Relaxed structures: P42/nmc Zn3P2(100) on F-43m InP(110)

1 cell of Zn3P2(100) on 4 of InP(110), with [010] along [1-10]; the film is strained by +4.1% and +4.1% in the plane and −2.4% along its normal. The learned potential PET-MAD placed the film on the substrate, for up to three pairs of terminations. DFT then relaxed up to 6 Å on each side of the interface, with the rest of the substrate held and the rest of the film rigid, and the same atoms of each slab alone.

The strained slab of P42/nmc Zn3P2(100) alone (48 P and 72 Zn atoms), relaxed in r2SCAN+rVV10:
120
Lattice="8.3241 0 0 0 11.772 0 0 0 38.4" pbc="T T F"
P 4.33 7.3 7.41
P 8.191 7.299 7.408
Zn 6.26 5.888 7.661
Zn 2.098 8.158 7.772
Zn 6.262 8.507 8.098
P 2.098 4.239 9.214
P 6.26 4.228 9.28
Zn 0.555 6.222 9.346
Zn 3.643 6.221 9.348
P 2.097 10.022 9.321
P 6.259 10.282 9.57
Zn 8.266 3.17 9.749
Zn 4.253 3.171 9.752
Zn 0.103 11.055 9.847
Zn 4.091 11.055 9.845
Zn 2.099 8.467 11.107
Zn 6.257 8.507 11.153
P 0.059 1.362 11.306
P 4.14 1.363 11.307
Zn 2.095 3.237 11.334
Zn 6.267 5.48 11.301
P 4.215 7.205 11.459
P 8.302 7.207 11.456
Zn 6.259 0.115 11.639
Zn 2.1 0.194 11.839
Zn 7.966 2.647 13.35
P 6.259 4.301 13.346
Zn 0.351 5.882 13.347
Zn 4.193 8.975 13.346
Zn 8.318 8.978 13.345
P 2.094 10.102 13.345
P 6.256 10.174 13.346
Zn 4.529 2.664 13.35
P 2.095 4.25 13.351
Zn 3.842 5.881 13.351
Zn 2.1 0.031 15.031
Zn 6.252 0.089 15.044
P 0.049 1.354 15.317
P 4.145 1.362 15.318
Zn 2.08 3.028 15.316
Zn 6.27 5.583 15.279
P 4.215 7.258 15.283
P 8.302 7.257 15.28
Zn 2.098 8.52 15.554
Zn 6.257 8.588 15.561
Zn 4.501 2.746 17.248
Zn 8.004 2.731 17.249
P 2.1 4.313 17.249
P 6.263 4.367 17.248
Zn 0.379 5.958 17.247
Zn 3.819 5.961 17.25
P 2.098 10.214 17.247
P 6.259 10.286 17.251
Zn 0.034 11.409 17.253
Zn 4.159 11.413 17.254
Zn 2.096 8.526 18.944
Zn 6.255 8.586 18.937
P 0.049 1.356 19.181
P 4.145 1.366 19.181
Zn 2.078 3.034 19.185
Zn 6.268 5.586 19.217
P 4.211 7.256 19.219
P 8.302 7.256 19.215
Zn 2.1 0.036 19.468
Zn 6.251 0.098 19.457
P 6.259 4.301 21.148
Zn 0.351 5.882 21.149
Zn 4.193 8.975 21.148
Zn 8.318 8.978 21.146
P 2.094 10.102 21.147
P 6.256 10.174 21.148
Zn 7.966 2.647 21.151
Zn 4.529 2.664 21.152
P 2.095 4.25 21.153
Zn 3.842 5.881 21.152
Zn 2.1 0.031 22.833
Zn 6.252 0.089 22.846
P 0.049 1.354 23.119
P 4.145 1.362 23.12
Zn 2.08 3.028 23.118
Zn 6.27 5.583 23.081
P 4.215 7.258 23.085
P 8.302 7.257 23.081
Zn 2.098 8.52 23.356
Zn 6.257 8.588 23.363
Zn 4.501 2.746 25.05
P 6.263 4.367 25.05
Zn 0.379 5.958 25.049
P 2.098 10.214 25.049
Zn 8.004 2.731 25.05
P 2.1 4.313 25.051
Zn 3.819 5.961 25.052
P 6.259 10.286 25.053
Zn 0.034 11.409 25.055
Zn 4.159 11.413 25.056
Zn 6.263 8.424 26.542
Zn 2.107 8.501 26.744
P 0.064 1.415 26.934
P 4.132 1.417 26.931
Zn 6.286 5.425 27.042
Zn 2.088 3.123 27.103
P 4.235 7.252 27.106
P 8.292 7.255 27.105
Zn 2.098 0.089 27.204
Zn 6.257 0.16 27.275
Zn 4.281 9.322 28.541
Zn 8.245 9.325 28.543
Zn 4.108 5.428 28.644
Zn 0.103 5.434 28.651
P 2.101 10.094 28.798
Zn 4.71 2.42 29.02
Zn 7.807 2.421 29.018
P 2.105 4.373 29.133
P 6.263 10.377 29.072
P 6.267 4.374 29.154
Zn 2.101 0.084 30.275
Zn 6.256 0.478 30.63
Zn 2.094 2.707 30.75
P 0.172 1.294 30.927
P 4.026 1.298 30.934
